Relaxed structures: Pmmn Cu3Ge(100) on P21/m HfSe3(001)

4 cells of Cu3Ge(100) on 5 of HfSe3(001), with [010] along [100]; the film is strained by +3.0% and +3.0% in the plane and −2.5% along its normal. The learned potential PET-MAD placed the film on the substrate, for up to three pairs of terminations. DFT then relaxed up to 6 Å on each side of the interface, with the rest of the substrate held and the rest of the film rigid, and the same atoms of each slab alone.

The interface (72 Cu, 24 Ge, 30 Hf and 90 Se atoms), relaxed in r2SCAN+rVV10:
216
Lattice="0 5.3766 0 -18.6152 0 0 0 0 51.2" pbc="T T F"
Se -17.691 2.143 6.796
Se -13.968 2.143 6.796
Se -10.245 2.143 6.796
Se -6.521 2.143 6.796
Se -2.799 2.143 6.796
Se -17.683 5.163 6.775
Se -13.96 5.163 6.775
Se -10.237 5.163 6.775
Se -6.514 5.163 6.775
Se -2.791 5.163 6.775
Hf -15.826 0.96 8.396
Hf -12.102 0.96 8.396
Hf -8.38 0.96 8.396
Hf -4.657 0.96 8.396
Hf -0.933 0.96 8.396
Se -15.823 3.65 9.386
Se -12.1 3.65 9.386
Se -8.377 3.65 9.386
Se -4.654 3.65 9.386
Se -0.93 3.65 9.386
Se -17.686 0.956 10.366
Se -13.963 0.956 10.366
Se -10.239 0.956 10.366
Se -6.516 0.956 10.366
Se -2.793 0.956 10.366
Hf -17.684 3.645 11.353
Hf -13.961 3.645 11.353
Hf -10.238 3.645 11.353
Hf -6.515 3.645 11.353
Hf -2.792 3.645 11.353
Se -15.823 2.452 12.951
Se -12.1 2.452 12.951
Se -8.377 2.452 12.951
Se -4.654 2.452 12.951
Se -0.931 2.452 12.951
Se -15.823 4.816 12.983
Se -12.1 4.816 12.983
Se -8.377 4.816 12.983
Se -4.654 4.816 12.983
Se -0.931 4.816 12.983
Se -17.684 1.014 16.193
Se -13.961 1.014 16.193
Se -10.238 1.014 16.193
Se -6.515 1.014 16.193
Se -2.792 1.014 16.193
Se -17.684 3.378 16.226
Se -13.961 3.378 16.226
Se -10.238 3.378 16.226
Se -6.515 3.378 16.226
Se -2.792 3.378 16.226
Hf -15.823 2.184 17.823
Hf -12.1 2.184 17.823
Hf -8.377 2.184 17.823
Hf -4.654 2.184 17.823
Hf -0.931 2.184 17.823
Se -15.823 4.875 18.802
Se -12.1 4.875 18.802
Se -8.377 4.875 18.802
Se -4.654 4.875 18.802
Se -0.931 4.875 18.802
Se -17.684 2.185 19.79
Se -13.961 2.185 19.79
Se -10.238 2.185 19.79
Se -6.515 2.185 19.79
Se -2.792 2.185 19.79
Hf -17.684 4.876 20.768
Hf -13.961 4.876 20.768
Hf -10.238 4.876 20.768
Hf -6.515 4.876 20.768
Hf -2.792 4.876 20.768
Se -15.823 0.67 22.398
Se -12.1 0.67 22.398
Se -8.377 0.67 22.398
Se -4.654 0.67 22.398
Se -0.931 0.67 22.398
Se -15.823 3.683 22.366
Se -12.1 3.683 22.366
Se -8.377 3.683 22.366
Se -4.654 3.683 22.366
Se -0.931 3.683 22.366
Se -17.684 2.244 25.609
Se -13.961 2.244 25.609
Se -10.238 2.244 25.609
Se -6.515 2.244 25.609
Se -2.792 2.244 25.609
Se -17.684 4.609 25.641
Se -13.961 4.609 25.641
Se -10.238 4.609 25.641
Se -6.515 4.609 25.641
Se -2.792 4.609 25.641
Hf -15.823 3.415 27.238
Hf -12.1 3.415 27.238
Hf -8.377 3.415 27.238
Hf -4.654 3.415 27.238
Hf -0.931 3.415 27.238
Se -15.828 0.691 28.243
Se -0.926 0.694 28.246
Se -12.094 0.74 28.257
Se -4.662 0.747 28.262
Se -8.374 0.771 28.288
Se -17.684 3.332 29.184
Se -13.957 3.379 29.182
Se -2.799 3.388 29.182
Se -10.252 3.464 29.203
Se -6.498 3.47 29.207
Hf -17.681 0.584 30.237
Hf -13.972 0.678 30.218
Hf -2.782 0.699 30.215
Hf -10.263 0.837 30.265
Hf -6.493 0.851 30.271
Se -15.809 4.538 31.604
Se -0.961 4.55 31.595
Se -8.382 2.238 31.744
Se -12.136 4.783 31.726
Se -4.61 4.812 31.734
Se -8.372 4.904 31.678
Se -15.839 1.875 31.77
Se -0.907 1.883 31.769
Se -12.171 2.123 31.821
Se -4.584 2.154 31.848
Cu -8.367 0.009 34.098
Cu -3.793 5.349 34.108
Cu -12.957 5.351 34.1
Cu -10.75 1.499 34.185
Cu -6.04 1.502 34.209
Cu -15.444 1.618 34.176
Cu -1.32 1.629 34.173
Cu -13.023 2.698 34.161
Cu -8.363 2.65 34.155
Cu -3.692 2.704 34.171
Ge -15.351 4.293 34.173
Ge -1.42 4.27 34.158
Cu -17.685 0.152 34.336
Cu -17.673 2.965 34.339
Ge -6.162 4.136 34.291
Ge -10.62 4.152 34.284
Cu -2.251 0.202 36.127
Ge -13.766 1.439 36.132
Cu -11.516 0.112 36.192
Cu -6.903 0.136 36.202
Cu -16.1 0.18 36.23
Ge -9.159 1.423 36.163
Ge -4.478 1.441 36.176
Ge -18.431 1.541 36.231
Cu -11.512 2.833 36.221
Cu -6.902 2.784 36.246
Cu -2.23 2.861 36.208
Cu -13.761 4.135 36.217
Cu -4.549 4.123 36.222
Cu -16.111 2.884 36.258
Cu -9.116 4.125 36.274
Cu -18.543 4.229 36.308
Cu -13.009 0.147 38.23
Cu -3.717 0.14 38.221
Cu -17.651 0.184 38.238
Cu -6.048 1.448 38.23
Cu -10.704 1.456 38.224
Cu -1.414 1.469 38.225
Cu -17.676 2.836 38.249
Cu -13.023 2.79 38.239
Cu -3.735 2.8 38.243
Ge -10.764 4.148 38.236
Ge -6.124 4.149 38.223
Ge -15.379 4.175 38.238
Ge -1.497 4.176 38.23
Cu -8.363 0.143 38.258
Cu -15.333 1.486 38.252
Cu -8.378 2.783 38.27
Ge -18.433 1.469 40.241
Ge -13.779 1.469 40.241
Ge -9.125 1.469 40.241
Ge -4.472 1.469 40.241
Cu -16.169 0.116 40.269
Cu -11.515 0.116 40.269
Cu -6.861 0.116 40.269
Cu -2.207 0.116 40.269
Cu -16.172 2.825 40.268
Cu -11.518 2.825 40.268
Cu -6.864 2.825 40.268
Cu -2.211 2.825 40.268
Cu -18.502 4.16 40.281
Cu -13.848 4.16 40.281
Cu -9.194 4.16 40.281
Cu -4.54 4.16 40.281
Cu -15.306 1.474 42.247
Cu -10.652 1.474 42.247
Cu -5.998 1.474 42.247
Cu -1.344 1.474 42.247
Cu -17.703 0.175 42.273
Cu -13.049 0.175 42.273
Cu -8.396 0.175 42.273
Cu -3.742 0.175 42.273
Cu -17.707 2.771 42.271
Cu -13.053 2.771 42.271
Cu -8.399 2.771 42.271
Cu -3.745 2.771 42.271
Ge -15.439 4.161 42.307
Ge -10.786 4.161 42.307
Ge -6.132 4.161 42.307
Ge -1.478 4.161 42.307
Cu -18.474 4.162 44.246
Cu -13.82 4.162 44.246
Cu -9.167 4.162 44.246
Cu -4.513 4.162 44.246
Cu -16.151 0.167 44.255
Cu -11.498 0.167 44.255
Cu -6.844 0.167 44.255
Cu -2.19 0.167 44.255
Cu -16.157 2.781 44.252
Cu -11.503 2.781 44.252
Cu -6.849 2.781 44.252
Cu -2.196 2.781 44.252
Ge -18.449 1.473 44.42
Ge -13.795 1.473 44.42
Ge -9.141 1.473 44.42
Ge -4.487 1.473 44.42

The strained slab of Pmmn Cu3Ge(100) alone (72 Cu and 24 Ge atoms), relaxed in r2SCAN+rVV10:
96
Lattice="0 5.3766 0 -18.6152 0 0 0 0 24" pbc="T T F"
Ge -15.359 4.144 6.808
Ge -10.706 4.146 6.808
Ge -6.052 4.145 6.809
Ge -1.398 4.144 6.809
Cu -17.677 0.078 6.958
Cu -13.022 0.079 6.959
Cu -8.369 0.081 6.959
Cu -3.718 0.077 6.959
Cu -15.382 1.458 6.974
Cu -10.728 1.462 6.974
Cu -6.074 1.463 6.975
Cu -1.419 1.457 6.975
Cu -17.675 2.833 6.958
Cu -13.021 2.833 6.957
Cu -8.369 2.836 6.957
Cu -3.711 2.832 6.958
Ge -18.408 1.456 8.904
Ge -13.756 1.456 8.904
Ge -9.102 1.458 8.904
Ge -4.448 1.455 8.904
Cu -16.144 0.063 8.955
Cu -11.489 0.067 8.955
Cu -6.835 0.067 8.955
Cu -2.185 0.065 8.955
Cu -16.148 2.848 8.957
Cu -2.185 2.849 8.958
Cu -11.495 2.852 8.957
Cu -6.844 2.851 8.958
Cu -18.523 4.144 8.986
Cu -13.869 4.143 8.985
Cu -9.216 4.145 8.986
Cu -4.562 4.14 8.986
Cu -17.67 0.123 10.974
Cu -13.016 0.122 10.974
Cu -8.362 0.123 10.974
Cu -3.71 0.12 10.975
Cu -15.352 1.455 10.964
Cu -10.698 1.456 10.965
Cu -6.044 1.457 10.964
Cu -1.39 1.454 10.964
Cu -17.674 2.789 10.976
Cu -13.02 2.787 10.976
Cu -8.366 2.789 10.976
Cu -3.71 2.786 10.976
Ge -15.407 4.144 11.01
Ge -10.754 4.144 11.01
Ge -6.1 4.144 11.01
Ge -1.446 4.143 11.01
Cu -16.16 0.099 13.012
Cu -11.506 0.099 13.012
Cu -6.852 0.099 13.012
Cu -2.199 0.099 13.012
Ge -18.424 1.453 12.985
Ge -13.771 1.453 12.985
Ge -9.117 1.453 12.985
Ge -4.463 1.453 12.985
Cu -16.163 2.809 13.012
Cu -11.51 2.809 13.012
Cu -6.856 2.809 13.012
Cu -2.202 2.809 13.012
Cu -18.493 4.144 13.024
Cu -13.839 4.144 13.024
Cu -9.185 4.144 13.024
Cu -4.532 4.144 13.024
Cu -17.694 0.159 15.017
Cu -13.04 0.159 15.017
Cu -8.387 0.159 15.017
Cu -3.733 0.159 15.017
Cu -15.297 1.458 14.991
Cu -10.643 1.458 14.991
Cu -5.989 1.458 14.991
Cu -1.335 1.458 14.991
Cu -17.698 2.755 15.015
Cu -13.044 2.755 15.015
Cu -8.39 2.755 15.015
Cu -3.737 2.755 15.015
Ge -15.431 4.145 15.05
Ge -10.777 4.145 15.05
Ge -6.123 4.145 15.05
Ge -1.469 4.145 15.05
Cu -16.143 0.151 16.998
Cu -11.489 0.151 16.998
Cu -6.835 0.151 16.998
Cu -2.181 0.151 16.998
Cu -16.148 2.765 16.996
Cu -11.495 2.765 16.996
Cu -6.841 2.765 16.996
Cu -2.187 2.765 16.996
Cu -18.466 4.146 16.989
Cu -13.812 4.146 16.989
Cu -9.158 4.146 16.989
Cu -4.504 4.146 16.989
Ge -18.44 1.457 17.164
Ge -13.786 1.457 17.164
Ge -9.133 1.457 17.164
Ge -4.479 1.457 17.164
